Relaxed structures from a DFT study of a free-standing (101) film of 4 cation layers cut from anatase (I41/amd) TiO2; 2×1 cell, with 4 H2O taken up on each face per 39 Å² cell

They can include metastable forms, forms that only their symmetry keeps from distorting, and reference structures, such as a clean host or a free molecule. Many lattices were held, and may come from another functional. Learned potentials proposed many of the starting structures, and made any amorphous part.

A film (16 H, 40 O and 16 Ti atoms), relaxed in r2SCAN+rVV10:
72
Lattice="7.5494 0 0 1.8873 5.1251 0 0 0 31.7" pbc="T T F"
O 1.776 2.609 7.001
O 5.549 2.608 7
H 4.498 4.736 7.052
H 8.275 4.738 7.052
H 1.913 1.038 7.253
H 5.687 1.038 7.251
H 2.572 2.89 7.492
H 6.346 2.889 7.489
O 1.927 0.074 7.558
O 5.703 0.074 7.557
H 1.077 2.703 7.694
H 4.851 2.703 7.694
O 3.762 2.937 8.902
O 7.535 2.937 8.9
Ti 3.761 4.651 9.66
Ti 7.535 4.652 9.657
O 1.893 5.102 9.668
O 5.668 5.103 9.668
O 1.887 1.449 10.302
O 5.661 1.448 10.306
Ti 3.774 1.825 10.419
Ti 7.549 1.824 10.417
O 3.784 3.691 11.238
O 7.557 3.691 11.234
O 3.77 1.491 12.373
O 7.555 1.493 12.371
Ti 3.782 3.295 13.164
Ti 7.553 3.299 13.154
O 1.893 3.683 13.271
O 5.667 3.681 13.27
O 1.893 0.036 13.848
O 5.665 0.041 13.824
Ti 7.553 0.415 13.945
Ti 3.78 0.42 13.951
O 3.784 2.232 14.732
O 7.551 2.239 14.731
O 3.801 0.054 15.883
O 7.532 0.053 15.868
Ti 3.784 1.868 16.672
Ti 7.55 1.879 16.652
O 5.669 2.25 16.787
O 1.891 2.252 16.759
O 3.782 3.74 17.299
O 7.553 3.725 17.374
Ti 1.896 4.113 17.432
Ti 5.663 4.13 17.456
O 7.575 0.786 18.219
O 3.759 0.802 18.251
O 1.973 3.715 19.36
O 5.593 3.73 19.381
Ti 3.781 0.439 20.238
Ti 7.566 0.47 20.158
O 5.655 0.838 20.244
O 1.903 0.826 20.348
O 7.559 2.337 20.792
Ti 1.899 2.793 20.946
Ti 5.677 2.752 20.937
O 3.775 2.286 21.081
O 5.724 4.421 21.745
O 1.822 4.499 21.698
H 6.114 0.852 22.772
O 6.004 1.806 22.917
H 3.013 4.565 22.923
H 4.56 4.643 22.888
O 1.549 2.199 23.043
H 8.15 2.345 23.199
H 1.691 1.227 23.255
O 3.788 4.78 23.501
H 5.284 1.93 23.616
H 3.957 3.253 24.42
H 3.377 1.849 24.642
O 4.201 2.343 24.7

A film (16 H, 40 O and 16 Ti atoms), relaxed in r2SCAN+rVV10:
72
Lattice="7.5494 0 0 1.8873 5.1251 0 0 0 30.6" pbc="T T F"
O 1.774 2.593 7.002
O 5.548 2.593 7.002
H 4.496 4.723 7.044
H 8.269 4.723 7.044
H 1.909 1.025 7.245
H 5.684 1.025 7.245
O 1.924 0.06 7.549
O 5.698 0.06 7.549
H 2.569 2.872 7.495
H 6.343 2.872 7.496
H 1.073 2.689 7.693
H 4.847 2.689 7.693
O 3.757 2.925 8.897
O 7.531 2.925 8.897
Ti 3.757 4.64 9.649
Ti 7.532 4.641 9.649
O 1.89 5.093 9.661
O 5.664 5.093 9.661
O 1.883 1.437 10.3
O 5.658 1.437 10.3
Ti 3.771 1.813 10.416
Ti 7.546 1.813 10.416
O 3.78 3.683 11.23
O 7.555 3.683 11.23
O 3.771 1.488 12.37
O 7.546 1.488 12.37
Ti 3.777 3.295 13.15
Ti 7.551 3.295 13.15
O 1.889 3.681 13.265
O 5.664 3.681 13.265
O 1.888 0.035 13.835
O 5.663 0.035 13.835
Ti 3.776 0.413 13.949
Ti 7.55 0.413 13.949
O 3.779 2.238 14.725
O 7.553 2.238 14.725
O 3.775 0.061 15.875
O 7.549 0.061 15.875
Ti 3.777 1.885 16.652
Ti 7.552 1.885 16.652
O 1.89 2.263 16.766
O 5.665 2.263 16.766
O 3.776 3.742 17.336
O 7.551 3.742 17.336
Ti 1.889 4.128 17.45
Ti 5.664 4.128 17.45
O 3.781 0.81 18.232
O 7.556 0.81 18.231
O 1.884 3.74 19.371
O 5.659 3.74 19.371
Ti 3.781 0.485 20.185
Ti 7.556 0.485 20.185
O 1.894 0.861 20.301
O 5.668 0.861 20.301
O 3.774 2.331 20.939
O 7.549 2.331 20.939
Ti 1.907 2.782 20.951
Ti 5.682 2.782 20.951
O 1.907 4.498 21.703
O 5.682 4.498 21.704
H 4.591 4.734 22.908
H 8.366 4.734 22.908
O 1.853 2.238 23.051
O 5.628 2.238 23.051
H 3.095 4.551 23.103
H 6.87 4.551 23.103
H 1.867 1.272 23.354
H 5.641 1.272 23.354
H 1.168 2.7 23.556
H 4.943 2.7 23.556
O 3.889 4.83 23.598
O 7.664 4.83 23.598

A film (16 H, 40 O and 16 Ti atoms), relaxed in r2SCAN+rVV10:
72
Lattice="7.5494 0 0 1.8873 5.1251 0 0 0 32.8" pbc="T T F"
O 5.251 5.082 7.015
H 4.189 0.45 7.072
H 5.493 4.171 7.291
H 2.276 0.369 8.093
O 5.657 2.64 8.203
H 5.87 1.07 8.451
H 8.849 5.078 8.508
O 6.013 0.099 8.663
O 1.554 0.492 8.789
H 4.885 2.777 8.815
H 6.432 2.855 8.781
H 1.444 1.446 8.935
O 7.622 2.923 10.004
O 3.722 3.001 9.96
O 3.783 0.011 10.623
Ti 7.546 4.629 10.756
Ti 3.768 4.67 10.769
O 1.886 5.085 10.913
O 5.654 1.471 11.357
O 1.903 1.459 11.459
Ti 7.541 1.826 11.544
Ti 3.776 1.859 11.466
O 3.853 3.692 12.324
O 7.47 3.706 12.342
O 3.795 1.495 13.454
O 7.537 1.513 13.483
Ti 3.783 3.292 14.253
Ti 7.546 3.312 14.268
O 1.891 3.698 14.329
O 5.662 3.682 14.405
O 1.889 0.046 14.926
O 5.665 0.048 14.933
Ti 3.774 0.433 15.031
Ti 7.556 0.418 15.046
O 3.758 2.241 15.82
O 7.568 2.248 15.835
O 3.793 0.067 16.977
O 7.533 0.059 16.963
Ti 3.778 1.874 17.766
Ti 7.545 1.89 17.752
O 1.887 2.259 17.865
O 5.663 2.261 17.871
O 3.777 3.75 18.392
O 7.547 3.734 18.468
Ti 1.893 4.12 18.529
Ti 5.656 4.141 18.545
O 3.757 0.812 19.344
O 7.564 0.795 19.314
O 1.968 3.726 20.455
O 5.585 3.741 20.473
Ti 3.774 0.449 21.331
Ti 7.559 0.482 21.253
O 5.648 0.849 21.338
O 1.896 0.837 21.44
O 7.552 2.349 21.884
Ti 1.892 2.804 22.041
Ti 5.669 2.763 22.028
O 3.767 2.297 22.175
O 5.716 4.432 22.838
O 1.815 4.51 22.793
H 6.109 0.862 23.861
O 5.998 1.815 24.008
H 3.005 4.577 24.018
H 4.552 4.654 23.983
O 1.539 2.208 24.135
H 1.682 1.237 24.347
H 8.14 2.354 24.29
O 3.781 4.791 24.596
H 5.277 1.938 24.705
H 3.947 3.259 25.508
H 3.367 1.855 25.73
O 4.191 2.349 25.785
